Relaxed point defects in Zn3MgO4 (Pmn21)

Each is one defect in a periodic cell, named by the atoms that it adds and removes. Nearby atoms may have rearranged, and its site needn't be the most stable one. Unless it was free, the lattice is the bulk crystal's, which may come from another functional.

Mg in place of one O atom (Mg9O31Zn24, charge -2), loosely relaxed in r2SCAN+rVV10:
64
Lattice="6.4686 5.6014 -5.171 6.4686 -5.6014 -5.171 -6.4686 5.6014 -5.171" pbc="T T T"
O 6.44 4.434 -13.696
Zn 8.128 3.625 -12.932
Zn 4.838 3.659 -12.934
Mg 3.351 6.557 -12.912
O 3.202 0.917 -10.963
O 4.885 3.716 -10.958
O 3.328 6.589 -10.958
O 6.452 0.887 -10.9
O 9.734 0.87 -10.863
O 8.034 3.617 -10.919
O 1.613 3.791 -10.937
O 1.641 9.319 -10.922
Zn 3.282 4.705 -10.403
Zn 4.828 1.847 -10.322
Zn 8.088 1.783 -10.267
Zn 1.594 1.896 -10.33
Mg 6.46 4.623 -10.256
Mg 0.003 4.674 -10.282
Zn 1.681 7.444 -10.313
O 3.223 -0.862 -8.366
O 1.629 2.121 -8.382
O 3.473 4.859 -8.432
O 6.457 -0.882 -8.344
O 9.718 -0.915 -8.347
O 4.824 1.846 -8.337
O 8.148 1.821 -8.293
O -1.585 2.036 -8.299
O -0.024 4.547 -8.304
O 6.48 4.673 -8.309
O -1.643 7.375 -8.318
O 1.632 7.365 -8.33
Zn -1.962 3.961 -7.887
Zn 1.92 4.009 -7.841
Zn 8.072 -1.821 -7.742
Mg 3.161 1.017 -7.717
Zn 6.473 0.977 -7.687
Zn 4.891 3.7 -7.725
Zn 8.039 3.679 -7.712
Zn -0.01 6.483 -7.698
Zn 4.831 -1.741 -7.647
Mg 3.277 6.611 -7.639
Zn 0.586 0.271 -7.378
Mg -0.033 2.69 -7.246
O 1.462 3.644 -5.899
O -1.539 3.692 -5.926
O 6.469 -4.663 -5.797
O 4.821 3.717 -5.765
O 4.829 -1.81 -5.666
O 6.483 0.926 -5.705
O 3.191 1.015 -5.746
Zn 3.12 -0.884 -5.277
Mg 6.462 4.663 -5.261
Zn 1.265 1.64 -5.2
Zn -3.173 4.618 -5.168
Zn 3.147 4.553 -5.153
Zn 4.883 -3.723 -5.103
Zn 4.836 1.856 -5.122
Mg -0.037 4.66 -5.108
Zn -1.395 1.703 -5.016
O 2.974 -0.772 -3.29
O 1.595 1.944 -3.223
O -1.693 2.025 -3.03
Zn -0.053 1.008 -2.63
Mg 3.14 1.014 -2.577

Mg in place of one O atom (Mg9O31Zn24, charge -4), loosely relaxed in r2SCAN+rVV10:
64
Lattice="6.4686 5.6014 -5.171 6.4686 -5.6014 -5.171 -6.4686 5.6014 -5.171" pbc="T T T"
O 6.46 4.396 -14.049
Mg 3.352 6.576 -12.85
Zn 5.014 3.871 -12.844
Zn 7.919 3.883 -12.849
O 3.232 0.845 -10.996
O 9.703 0.873 -10.993
O 1.696 9.323 -10.988
O 6.468 0.825 -10.871
O 1.604 3.903 -10.939
O 3.022 6.591 -10.92
O 4.842 3.589 -10.845
O 8.042 3.625 -10.833
Zn 1.68 1.981 -10.63
Zn 4.803 1.706 -10.297
Zn 8.123 1.733 -10.3
Mg -0.007 4.73 -10.269
Zn 3.306 4.732 -10.334
Zn 1.529 7.568 -10.194
Mg 6.429 4.091 -9.849
Zn 0.01 0.879 -8.611
O -1.762 1.988 -8.619
O 1.781 2 -8.641
O 6.466 -0.888 -8.368
O 3.16 4.721 -8.353
O 3.169 -0.884 -8.289
O 9.774 -0.876 -8.285
O 4.812 1.801 -8.325
O 8.127 1.798 -8.326
O -0.001 4.702 -8.32
O -1.599 7.527 -8.241
O 1.604 7.538 -8.239
O 6.459 4.541 -7.937
Zn 4.826 -1.759 -7.729
Zn 8.114 -1.739 -7.725
Mg 3.114 0.97 -7.686
Zn 6.469 0.968 -7.677
Zn -1.584 3.675 -7.706
Zn 1.58 3.671 -7.705
Zn 4.641 3.654 -7.724
Zn 8.277 3.659 -7.74
Mg -3.18 6.539 -7.743
Zn 0.005 6.563 -7.664
Mg 3.188 6.55 -7.744
Mg 0.048 0.623 -6.204
O 4.851 -1.702 -5.77
O 3.456 0.996 -5.754
O 4.768 3.727 -5.808
O 6.472 0.966 -5.711
O -1.649 3.727 -5.715
O 1.662 3.756 -5.714
Mg 6.468 4.67 -5.685
O 6.467 -4.607 -5.534
Zn 4.794 -3.615 -5.432
Zn 3.146 -0.862 -5.173
Zn -1.752 1.812 -5.06
Zn -3.253 4.649 -5.071
Mg 0 4.563 -5.139
Zn 3.262 4.677 -5.066
Zn 1.785 1.855 -5.034
Zn 4.948 1.969 -5.023
Zn 0.015 0.939 -3.477
O 3.303 -0.888 -3.192
O -1.697 1.957 -2.959
O 1.711 1.969 -2.921

Zn in place of one O atom (Mg8O31Zn25, charge +4), loosely relaxed in r2SCAN+rVV10:
64
Lattice="6.4686 5.6014 -5.171 6.4686 -5.6014 -5.171 -6.4686 5.6014 -5.171" pbc="T T T"
O 6.562 4.733 -13.481
Zn 8.042 3.46 -13.099
Zn 4.86 3.811 -12.922
O 6.561 0.952 -10.997
O 9.704 0.952 -10.996
O 4.9 3.836 -10.973
O 8.117 3.923 -11.013
O 3.323 6.506 -10.996
O 1.623 3.763 -10.898
O 1.596 9.299 -10.85
O 3.291 0.948 -10.706
Zn 5.072 2.014 -10.463
Zn 1.553 1.942 -10.36
Zn 1.695 7.377 -10.409
Zn 8.129 1.878 -10.344
Mg 0.003 4.665 -10.32
Zn 3.256 4.657 -10.301
Mg 0.024 10.311 -10.304
Mg 6.442 4.687 -10.206
Mg 3.436 1.024 -8.677
O 5.031 1.966 -8.459
O 6.468 -0.918 -8.356
O 9.712 -0.902 -8.364
O 8.118 1.942 -8.394
O -1.756 1.982 -8.416
O 0.027 4.578 -8.367
O 1.661 7.288 -8.439
O 3.26 4.603 -8.34
O 6.485 4.729 -8.279
O -1.596 7.473 -8.283
O 3.139 -0.849 -8.216
O 1.679 1.718 -8.201
Zn -0.223 1.076 -7.911
Zn 4.849 -1.843 -7.751
Mg 9.669 0.948 -7.774
Zn 6.529 0.958 -7.761
Zn 0.033 6.43 -7.773
Mg 3.293 6.461 -7.774
Zn 8.103 -1.79 -7.69
Zn 1.658 3.695 -7.719
Zn 4.879 3.738 -7.687
Zn 8.049 3.746 -7.657
Zn -1.587 3.778 -7.656
Mg -3.197 6.585 -7.58
Zn 1.765 0.067 -6.922
O 4.853 -1.823 -5.782
O 0.193 0.897 -5.847
O 6.475 0.907 -5.785
O 1.624 3.761 -5.751
O 6.466 -4.646 -5.687
O -1.552 3.737 -5.694
O 4.882 3.751 -5.712
Zn 4.822 -3.717 -5.226
Zn -1.611 1.858 -5.153
Zn -3.227 4.538 -5.197
Zn 3.249 4.695 -5.154
Mg 0.032 4.743 -5.139
Zn 5.191 2.036 -4.988
Zn 3.293 -1.322 -4.874
Zn 1.337 2.125 -4.889
O -1.601 1.884 -3.197
O 1.664 1.88 -3.054
O 3.229 -0.862 -3.049
Zn -0.013 0.976 -2.491

Zn in place of one O atom (Mg8O31Zn25, charge -2), relaxed in r2SCAN+rVV10:
64
Lattice="6.4686 5.6014 -5.171 6.4686 -5.6014 -5.171 -6.4686 5.6014 -5.171" pbc="T T T"
O 6.51 4.669 -13.549
Zn 4.976 3.676 -12.852
Zn 8.093 3.732 -12.862
Mg 3.273 6.698 -12.812
O 1.603 3.744 -11.159
O 3.28 0.884 -10.989
O 9.797 0.987 -10.963
O 6.413 0.989 -10.941
O 4.864 3.708 -10.903
O 8.069 3.712 -10.891
O 3.208 6.65 -10.889
O 1.579 9.346 -10.943
Zn 1.625 1.88 -10.567
Zn 3.205 4.698 -10.545
Zn 8.116 1.807 -10.362
Zn 4.792 1.894 -10.284
Mg 6.443 4.576 -10.273
Mg -0.007 10.267 -10.326
Zn 1.578 7.506 -10.25
O -0.109 4.76 -8.716
O 1.626 1.767 -8.616
O 3.228 4.687 -8.558
O 3.212 -0.92 -8.366
O 8.121 1.878 -8.373
O -1.609 7.457 -8.362
O -1.57 1.911 -8.31
O 4.782 1.884 -8.314
O 6.421 4.611 -8.328
O 1.623 7.466 -8.291
O 6.376 -0.875 -8.226
Zn 8.175 -1.863 -8.112
Zn 1.475 3.716 -8.109
O 9.91 -0.776 -7.994
Zn 4.769 -1.93 -7.757
Mg 3.166 0.945 -7.761
Zn 6.463 1.058 -7.757
Zn 0.011 6.464 -7.757
Mg 3.205 6.456 -7.753
Zn 0.071 0.963 -7.738
Zn 8.081 3.744 -7.744
Zn -1.485 3.787 -7.733
Zn 4.725 3.769 -7.723
Mg -3.167 6.481 -7.749
Zn 1.797 3.707 -5.885
O 6.439 -4.714 -5.773
O 4.853 -1.895 -5.819
O -0.055 0.792 -5.76
O 3.267 0.817 -5.798
O 6.452 1.042 -5.808
O -1.602 3.764 -5.739
O 4.804 3.799 -5.728
Mg 6.464 -0.88 -5.487
Zn -1.575 1.875 -5.154
Zn 4.794 1.897 -5.162
Zn -3.28 4.644 -5.159
Zn 4.916 -3.694 -5.111
Zn 3.264 -1.031 -5.118
Zn 1.602 1.582 -5.035
Mg -0.182 4.844 -4.989
Zn 3.374 4.886 -4.774
O -1.661 1.823 -3.191
O 3.268 -0.976 -3.147
O 1.623 1.706 -3.059
Zn -0.067 0.891 -2.553

Zn in place of one O atom (Mg8O31Zn25, charge -4), loosely relaxed in r2SCAN+rVV10:
64
Lattice="6.4686 5.6014 -5.171 6.4686 -5.6014 -5.171 -6.4686 5.6014 -5.171" pbc="T T T"
O 6.467 4.604 -13.949
Zn 4.988 3.852 -12.883
Zn 7.948 3.853 -12.885
Mg 3.375 6.604 -12.868
O 3.244 0.89 -10.974
O 9.694 0.901 -10.972
O 1.648 9.358 -10.987
O 6.469 0.831 -10.87
O 4.853 3.625 -10.901
O 8.071 3.637 -10.899
O 1.605 3.875 -10.931
O 2.999 6.574 -10.948
Zn 1.607 1.934 -10.616
Zn 4.831 1.764 -10.29
Zn 8.104 1.774 -10.291
Mg -0.002 4.725 -10.283
Zn 3.299 4.723 -10.342
Zn 1.511 7.57 -10.246
Mg 6.458 4.387 -10.102
O 1.678 1.945 -8.652
O -1.676 1.944 -8.648
O 6.468 -0.881 -8.379
O 3.171 4.709 -8.358
O 3.141 -0.844 -8.306
O 9.796 -0.842 -8.305
O 4.786 1.817 -8.325
O 8.149 1.817 -8.326
O 0 4.693 -8.331
O -1.567 7.531 -8.287
O 1.569 7.532 -8.286
O 6.467 4.527 -8.155
Zn 0.001 0.908 -8.088
Zn 4.725 3.695 -7.763
Zn 8.209 3.695 -7.766
Zn 4.806 -1.698 -7.717
Zn 8.131 -1.693 -7.716
Mg 3.091 1.002 -7.695
Zn 6.468 0.991 -7.72
Zn -1.588 3.658 -7.73
Zn 1.586 3.655 -7.729
Mg -3.132 6.539 -7.721
Zn 0.001 6.545 -7.661
Mg 3.134 6.54 -7.719
O 6.47 -4.589 -6.071
O 4.858 -1.724 -5.76
Zn 0.006 1.001 -5.849
O 3.472 0.978 -5.776
O 6.47 0.951 -5.752
O 4.823 3.759 -5.815
O -1.672 3.755 -5.745
O 1.683 3.772 -5.746
Mg 6.471 4.751 -5.564
Zn 4.867 -3.664 -5.441
Zn 3.163 -0.873 -5.174
Mg 0.002 4.549 -5.155
Zn 4.962 1.97 -5.075
Zn -3.263 4.678 -5.095
Zn 3.272 4.691 -5.094
Zn -1.87 1.861 -4.977
Zn 1.878 1.88 -4.975
O 3.295 -0.893 -3.189
Zn 0.004 1.05 -3.135
O -1.824 2.029 -2.965
O 1.829 2.033 -2.96

Zn in place of one O atom (Mg8O31Zn25, charge +3, atomic moments summing to 0.7 μB), relaxed in r2SCAN+rVV10:
64
Lattice="6.4686 5.6014 -5.171 6.4686 -5.6014 -5.171 -6.4686 5.6014 -5.171" pbc="T T T"
O 6.541 4.661 -13.613
Zn 8.163 3.727 -12.985
Zn 4.89 3.768 -13.036
O 4.884 3.912 -11.059
O 1.458 9.194 -11.06
O 9.695 0.871 -10.999
O 1.633 3.686 -10.954
O 8.104 3.722 -11.007
O 3.255 6.566 -10.984
O 3.391 0.826 -10.89
O 6.426 0.777 -10.874
Zn 4.879 2.141 -10.522
Zn 1.678 1.799 -10.36
Zn 8.08 1.845 -10.391
Zn 3.213 4.705 -10.375
Mg 6.527 4.733 -10.415
Mg 0.012 4.584 -10.3
Zn 1.597 7.377 -10.312
Mg 4.99 -0.099 -9.593
O 6.462 -0.967 -8.534
O 3.403 -0.92 -8.513
O 4.894 1.674 -8.508
O 6.463 4.619 -8.456
O 9.681 -0.956 -8.436
O -1.603 1.849 -8.371
O 1.675 1.839 -8.365
O 8.132 1.808 -8.429
O 3.277 4.596 -8.382
O 0.045 4.635 -8.312
O 1.655 7.435 -8.347
O -1.59 7.455 -8.315
Zn 1.663 3.691 -7.897
Zn 8.072 3.673 -7.876
Zn 8.082 -1.886 -7.75
Zn 0.021 0.924 -7.812
Mg 9.733 0.912 -7.781
Zn 4.903 3.615 -7.837
Mg 3.264 6.471 -7.791
Zn 4.902 -2.034 -7.685
Mg 3.227 0.904 -7.701
Zn 6.603 0.928 -7.681
Zn -1.594 3.694 -7.726
Mg -3.187 6.499 -7.724
Zn 0.031 6.529 -7.723
O 6.513 -4.721 -5.79
O 4.877 -1.921 -5.763
O 6.459 0.824 -5.762
O 3.25 0.893 -5.76
O 0.052 1.016 -5.824
O 4.802 3.643 -5.85
O -1.512 3.841 -5.704
Zn 0.477 4.387 -5.418
Zn -3.47 4.466 -5.357
Zn 4.871 -3.8 -5.172
Zn -1.597 1.893 -5.182
Mg 6.411 4.614 -5.231
Zn 3.294 4.653 -5.201
Zn 3.259 -1.013 -5.132
Zn 1.659 1.75 -5.093
Zn 4.885 1.808 -5.122
O -1.596 1.784 -3.22
O 1.66 1.837 -3.167
O 3.259 -0.961 -3.149
Zn 0.017 0.868 -2.59

Zn in place of one O atom (Mg8O31Zn25, charge -1, atomic moments summing to 0.6 μB), loosely relaxed in r2SCAN+rVV10:
64
Lattice="6.4686 5.6014 -5.171 6.4686 -5.6014 -5.171 -6.4686 5.6014 -5.171" pbc="T T T"
O 6.487 4.691 -13.534
Zn 4.932 3.711 -12.873
Zn 8.088 3.731 -12.902
Mg 3.264 6.616 -12.881
O 3.302 0.893 -11.009
O 9.765 0.921 -10.908
O 6.43 0.951 -10.907
O 8.069 3.713 -10.931
O 4.886 3.751 -10.912
O 3.232 6.612 -10.941
O 1.592 9.352 -10.927
O 1.592 3.748 -10.827
Zn 1.64 1.733 -10.507
Zn 8.109 1.835 -10.362
Zn 3.311 4.746 -10.422
Zn 4.819 1.91 -10.309
Mg 6.49 4.634 -10.294
Zn 1.612 7.498 -10.267
Mg -0.006 10.267 -10.314
O -0.194 4.787 -8.704
Zn 1.449 3.723 -8.65
O 1.658 1.764 -8.526
O 3.229 -0.92 -8.376
O 8.132 1.875 -8.379
O 3.222 4.655 -8.412
O -1.574 1.883 -8.3
O 4.796 1.865 -8.336
O 6.44 4.628 -8.344
O 1.638 7.449 -8.304
O -1.602 7.476 -8.338
O 6.452 -0.916 -8.153
O 9.757 -0.882 -8.139
Zn 4.76 -1.947 -7.76
Zn 6.481 1.077 -7.761
Mg -3.173 6.495 -7.777
Zn 8.129 -1.894 -7.723
Mg 3.212 0.917 -7.72
Zn 0.064 0.967 -7.698
Zn 4.804 3.729 -7.706
Zn 8.081 3.734 -7.73
Zn -1.54 3.765 -7.72
Zn 0.015 6.48 -7.73
Mg 3.214 6.474 -7.699
Zn 1.666 3.808 -6.331
O 6.435 -4.711 -5.792
O 4.806 -1.922 -5.821
O 3.261 0.856 -5.755
O 6.469 1.056 -5.817
O 0.028 0.882 -5.717
O -1.571 3.76 -5.722
O 4.834 3.772 -5.722
Mg 6.352 -0.836 -5.49
Zn -1.574 1.871 -5.162
Zn -3.251 4.643 -5.172
Zn 4.887 -3.724 -5.101
Zn 3.23 -1.015 -5.11
Zn 1.664 1.817 -5.06
Zn 4.825 1.89 -5.135
Zn 3.276 4.711 -4.923
Mg -0.164 4.817 -4.92
O -1.664 1.81 -3.194
O 3.243 -0.965 -3.143
O 1.637 1.818 -3.073
Zn -0.043 0.904 -2.586

Zn in place of one O atom (Mg8O31Zn25, charge -3, atomic moments summing to 0.6 μB), relaxed in r2SCAN+rVV10:
64
Lattice="6.4686 5.6014 -5.171 6.4686 -5.6014 -5.171 -6.4686 5.6014 -5.171" pbc="T T T"
O 6.466 4.594 -13.936
Zn 4.976 3.83 -12.904
Zn 7.959 3.832 -12.905
Mg 3.357 6.593 -12.888
O 3.24 0.907 -10.962
O 9.699 0.906 -10.963
O 1.657 9.338 -10.981
O 6.47 0.872 -10.884
O 4.85 3.658 -10.916
O 8.086 3.657 -10.918
O 1.599 3.865 -10.928
O 3.124 6.587 -10.936
Zn 1.594 1.924 -10.587
Zn 4.827 1.791 -10.295
Zn 8.112 1.792 -10.295
Mg -0.001 4.725 -10.28
Zn 3.279 4.704 -10.343
Zn 1.546 7.534 -10.274
Mg 6.469 4.341 -10.099
O -1.671 1.933 -8.621
O 1.671 1.935 -8.621
O 6.468 -0.886 -8.392
O 3.182 4.711 -8.366
O 3.156 -0.858 -8.305
O 9.779 -0.859 -8.304
O 4.791 1.822 -8.327
O 8.145 1.82 -8.326
O -0.001 4.697 -8.331
O -1.582 7.517 -8.312
O 1.582 7.517 -8.313
O 6.467 4.53 -8.157
Zn 0 0.889 -8.079
Zn 4.727 3.695 -7.755
Zn 8.209 3.695 -7.757
Zn 4.821 -1.709 -7.712
Zn 8.113 -1.707 -7.71
Mg 3.111 0.992 -7.719
Zn 6.468 0.987 -7.737
Zn -1.592 3.669 -7.748
Zn 1.589 3.669 -7.746
Mg -3.136 6.533 -7.709
Mg 3.136 6.534 -7.71
Zn 0 6.555 -7.679
O 6.47 -4.608 -6.054
O 4.869 -1.737 -5.758
O 6.47 0.949 -5.763
Zn 0.006 0.997 -5.837
O 3.35 0.989 -5.767
O 4.812 3.737 -5.809
O -1.67 3.789 -5.764
O 1.673 3.79 -5.762
Mg 6.469 4.723 -5.55
Zn 4.876 -3.676 -5.416
Zn 3.187 -0.896 -5.175
Mg 0.001 4.594 -5.171
Zn 4.927 1.933 -5.102
Zn -3.275 4.695 -5.097
Zn 3.278 4.697 -5.096
Zn -1.848 1.985 -4.936
Zn 1.857 1.987 -4.934
O 3.284 -0.89 -3.198
Zn 0.001 1.023 -3.08
O -1.809 2.008 -2.964
O 1.811 2.011 -2.963

One O vacancy (Mg20O79Zn60, charge +2), relaxed in r2SCAN+rVV10:
159
Lattice="-12.9372 0 0 -6.4686 -5.6014 10.342 -6.4686 11.2028 5.171" pbc="T T T"
Mg -9.701 0.931 1.822
O -9.701 -0.973 1.972
O -12.942 -0.941 1.973
O -6.46 -0.941 1.973
O -3.233 -0.941 1.993
O -14.568 1.857 1.993
O -11.345 1.887 1.965
O -8.056 1.887 1.966
O -4.835 1.858 1.994
Zn -12.946 0.93 2.565
Zn -6.455 0.929 2.566
Mg -3.233 0.915 2.578
Zn -14.555 3.73 2.593
Zn -11.321 3.75 2.578
Zn -8.089 3.75 2.577
Zn -4.859 3.73 2.593
O -16.172 0.906 4.538
O -9.702 6.528 4.546
O -14.542 -1.883 4.588
O -11.348 -1.878 4.555
O -8.056 -1.877 4.555
O -4.865 -1.884 4.589
O -12.943 0.901 4.556
O -6.464 0.901 4.557
O -14.531 3.736 4.576
O -4.878 3.735 4.576
O -11.325 3.753 4.568
O -8.081 3.755 4.567
O -16.172 6.529 4.571
O -12.923 6.545 4.573
O -6.483 6.547 4.573
O -17.829 9.327 4.572
O -14.509 9.327 4.572
O -11.319 9.339 4.569
O -8.083 9.339 4.567
Zn -16.169 10.122 5.123
Zn -16.173 -0.967 5.178
Mg -12.947 -0.95 5.182
Mg -6.458 -0.95 5.184
Zn -14.601 1.871 5.165
Zn -4.805 1.872 5.165
Zn -16.174 4.651 5.171
Mg -12.952 4.715 5.175
Zn -9.702 4.691 5.202
Mg -6.455 4.717 5.175
Zn -17.796 7.457 5.183
Zn -14.547 7.456 5.182
Zn -11.305 7.481 5.186
Zn -8.101 7.481 5.189
Mg -12.913 10.264 5.178
Zn -9.699 10.254 5.186
Mg -6.488 10.265 5.177
Zn -9.703 -1.372 5.318
Zn -11.663 2.057 5.317
Zn -7.744 2.058 5.316
O -11.301 -3.72 7.142
O -8.102 -3.719 7.142
O -12.925 -0.92 7.138
O -6.48 -0.923 7.14
O -17.792 1.851 7.138
O -14.551 1.852 7.138
O -12.918 4.647 7.135
O -6.491 4.649 7.135
O -16.174 4.658 7.147
O -14.585 -3.744 7.224
O -4.818 -3.746 7.223
O -16.171 -0.911 7.152
O -9.703 -0.918 7.161
O -11.295 1.855 7.166
O -8.109 1.854 7.165
O -9.704 4.669 7.17
O -17.786 7.438 7.164
O -14.555 7.438 7.163
O -11.302 7.45 7.162
O -8.104 7.451 7.163
Zn -17.783 -1.853 7.749
Zn -14.557 -1.85 7.749
Mg -16.17 6.514 7.749
Zn -17.803 9.308 7.736
Zn -14.536 9.307 7.736
Zn -11.349 -1.878 7.809
Zn -8.058 -1.878 7.812
Mg -16.171 0.943 7.757
Zn -12.956 0.932 7.809
Mg -9.702 0.925 7.799
Zn -6.448 0.929 7.811
Zn -17.796 3.726 7.754
Zn -14.554 3.726 7.754
Zn -11.308 3.754 7.825
Zn -8.1 3.754 7.825
Zn -19.421 6.532 7.769
Zn -12.921 6.529 7.769
Mg -9.703 6.53 7.79
Zn -11.311 9.311 7.777
Zn -8.092 9.312 7.776
O -12.905 -4.688 9.729
O -9.703 -4.674 9.721
O -6.499 -4.687 9.728
O -17.81 -1.806 9.732
O -14.534 -1.807 9.732
O -9.705 0.924 9.745
O -16.17 0.954 9.714
O -17.804 3.753 9.725
O -14.541 3.752 9.726
O -16.169 6.541 9.715
O -11.337 -1.856 9.765
O -8.071 -1.856 9.767
O -12.928 0.948 9.761
O -19.415 0.95 9.762
O -21.031 3.744 9.781
O -11.314 3.743 9.781
O -19.437 6.516 9.751
O -12.905 6.514 9.75
O -9.704 6.523 9.751
O -16.17 -4.659 9.964
Zn -17.91 -3.649 10.286
Zn -14.431 -3.649 10.288
Zn -16.171 -0.907 10.348
Zn -16.172 4.653 10.343
Zn -17.817 7.408 10.338
Zn -14.521 7.409 10.338
Zn -11.299 -3.732 10.362
Zn -8.106 -3.734 10.36
Mg -19.418 -0.897 10.375
Mg -12.926 -0.898 10.374
Zn -9.705 -0.949 10.378
Zn -21.035 1.88 10.384
Zn -17.782 1.893 10.35
Zn -14.557 1.893 10.35
Zn -11.313 1.879 10.385
Mg -19.408 4.66 10.356
Mg -12.937 4.659 10.355
Zn -9.705 4.676 10.428
Zn -21.044 7.458 10.401
Zn -11.3 7.457 10.401
O -19.409 -0.918 12.332
O -16.173 -0.92 12.327
O -12.938 -0.917 12.33
O -9.707 -0.929 12.349
O -21.04 1.859 12.349
O -17.774 1.867 12.321
O -14.571 1.869 12.321
O -19.399 4.671 12.313
O -16.173 4.687 12.316
O -12.946 4.672 12.311
O -11.306 1.86 12.35
O -22.641 4.704 12.413
Mg -22.642 0.927 12.949
Mg -16.172 0.942 12.928
Zn -19.397 0.965 12.943
Zn -12.949 0.965 12.942
Zn -21.007 3.725 12.933
Zn -17.779 3.73 12.936
Zn -14.565 3.733 12.934
Zn -11.339 3.727 12.932
Zn -19.392 6.539 12.917
Mg -16.17 6.535 12.931
Zn -12.947 6.539 12.915
Mg -22.638 6.538 13.082

One interstitial Zn atom (Mg20O80Zn61, charge +2), relaxed in r2SCAN+rVV10:
161
Lattice="-12.9372 0 0 -6.4686 -5.6014 10.342 -6.4686 11.2028 5.171" pbc="T T T"
O -12.951 -0.897 1.989
O -9.703 -0.906 1.953
O -6.452 -0.897 1.989
O -3.233 -0.897 2.026
O -14.579 1.887 1.998
O -11.319 1.871 1.97
O -8.087 1.869 1.969
O -4.827 1.887 2
Mg -9.703 0.946 2.563
Zn -12.948 0.978 2.606
Zn -6.459 0.978 2.607
Mg -3.234 0.956 2.643
Zn -14.563 3.747 2.624
Zn -11.334 3.718 2.603
Zn -8.073 3.715 2.603
Zn -4.846 3.749 2.623
O -11.339 -1.806 4.54
O -8.065 -1.804 4.541
O -9.702 0.952 4.524
O -12.909 6.551 4.542
O -6.493 6.55 4.541
O -17.811 9.376 4.549
O -14.55 -1.856 4.59
O -4.855 -1.855 4.589
O -16.171 0.954 4.612
O -12.952 0.961 4.589
O -6.454 0.961 4.589
O -14.548 3.768 4.61
O -11.336 3.766 4.577
O -8.069 3.769 4.576
O -4.857 3.769 4.609
O -9.701 6.539 4.613
O -16.169 6.559 4.562
O -14.531 9.376 4.551
O -11.333 9.353 4.619
O -8.068 9.352 4.621
Zn -17.805 7.509 5.134
Zn -14.535 7.51 5.137
Zn -16.171 -0.939 5.203
Mg -12.948 -0.907 5.152
Zn -9.703 -0.918 5.157
Mg -6.456 -0.906 5.154
Zn -14.556 1.899 5.216
Zn -11.308 1.885 5.154
Zn -8.095 1.888 5.153
Zn -4.849 1.899 5.213
Zn -9.702 4.639 5.218
Zn -16.171 4.694 5.204
Mg -12.932 4.699 5.191
Mg -6.471 4.699 5.191
Zn -11.319 7.479 5.231
Zn -8.083 7.478 5.232
Zn -16.172 10.283 5.15
Mg -12.95 10.308 5.211
Zn -9.7 10.269 5.241
Mg -6.453 10.308 5.211
O -11.293 -3.767 7.132
O -8.111 -3.767 7.132
O -12.921 -0.961 7.111
O -6.483 -0.96 7.113
O -9.7 -0.931 7.134
O -11.285 1.877 7.134
O -8.119 1.878 7.133
O -17.81 7.507 7.106
O -14.531 7.508 7.108
O -14.566 -3.729 7.152
O -4.839 -3.726 7.152
O -16.171 -0.901 7.189
O -17.793 1.868 7.222
O -14.548 1.867 7.226
O -16.173 4.722 7.218
O -12.949 4.686 7.166
O -9.705 4.686 7.186
O -6.46 4.686 7.166
O -11.304 7.481 7.188
O -8.101 7.48 7.189
Zn -12.878 0.905 7.67
Mg -9.701 0.918 7.746
Zn -6.525 0.908 7.67
Mg -16.171 6.638 7.655
Zn -17.789 9.369 7.74
Zn -14.553 9.371 7.742
Zn -17.794 -1.862 7.754
Zn -14.548 -1.864 7.751
Zn -11.302 -1.889 7.751
Zn -8.1 -1.891 7.754
Mg -16.172 0.942 7.775
Zn -17.792 3.747 7.755
Zn -14.555 3.748 7.753
Zn -11.324 3.729 7.761
Zn -8.088 3.73 7.761
Mg -9.703 6.542 7.784
Zn -19.4 6.575 7.769
Zn -12.941 6.575 7.769
Zn -11.318 9.353 7.791
Zn -8.084 9.352 7.792
O -16.171 6.744 9.619
O -12.933 -4.659 9.739
O -9.702 -4.71 9.697
O -6.472 -4.659 9.737
O -16.172 -4.645 9.71
O -11.305 -1.905 9.724
O -8.1 -1.903 9.727
O -17.799 -1.826 9.739
O -14.541 -1.828 9.736
O -19.552 0.828 9.673
O -12.788 0.827 9.673
O -9.702 0.897 9.708
O -20.99 3.737 9.743
O -11.352 3.736 9.744
O -19.39 6.526 9.743
O -12.956 6.524 9.743
O -9.706 6.532 9.738
O -16.17 1.029 9.792
O -17.719 3.708 9.813
O -14.625 3.707 9.814
Zn -14.325 1.741 10.147
Zn -16.173 4.966 10.131
Zn -18.017 1.741 10.158
Zn -17.788 -3.712 10.334
Zn -14.557 -3.714 10.333
Zn -21.086 1.879 10.345
Zn -11.254 1.878 10.346
Mg -19.394 4.679 10.344
Mg -12.948 4.677 10.343
Zn -9.702 4.659 10.332
Zn -21.026 7.473 10.349
Zn -11.325 7.475 10.349
Zn -17.836 7.562 10.342
Zn -14.506 7.565 10.341
Zn -11.297 -3.755 10.364
Zn -8.107 -3.754 10.362
Mg -19.45 -0.998 10.354
Zn -16.169 -0.951 10.366
Mg -12.892 -1 10.353
Zn -9.704 -0.972 10.361
Zn -16.165 2.84 11.248
O -16.17 4.605 12.238
O -19.404 -0.909 12.314
O -16.171 -0.947 12.333
O -12.942 -0.909 12.312
O -9.704 -0.903 12.342
O -21.017 1.876 12.323
O -17.69 1.909 12.254
O -14.651 1.908 12.255
O -11.325 1.876 12.323
O -22.639 4.693 12.308
O -19.417 4.696 12.296
O -12.925 4.696 12.295
Mg -22.639 0.95 12.939
Zn -19.405 0.951 12.925
Zn -12.941 0.951 12.923
Zn -21.039 3.755 12.925
Zn -11.302 3.756 12.924
Mg -22.64 6.55 12.92
Mg -16.17 6.505 12.917
Zn -19.413 6.582 12.938
Zn -12.928 6.582 12.935
Mg -16.171 0.835 13.037
Zn -17.904 3.794 13.048
Zn -14.435 3.793 13.051
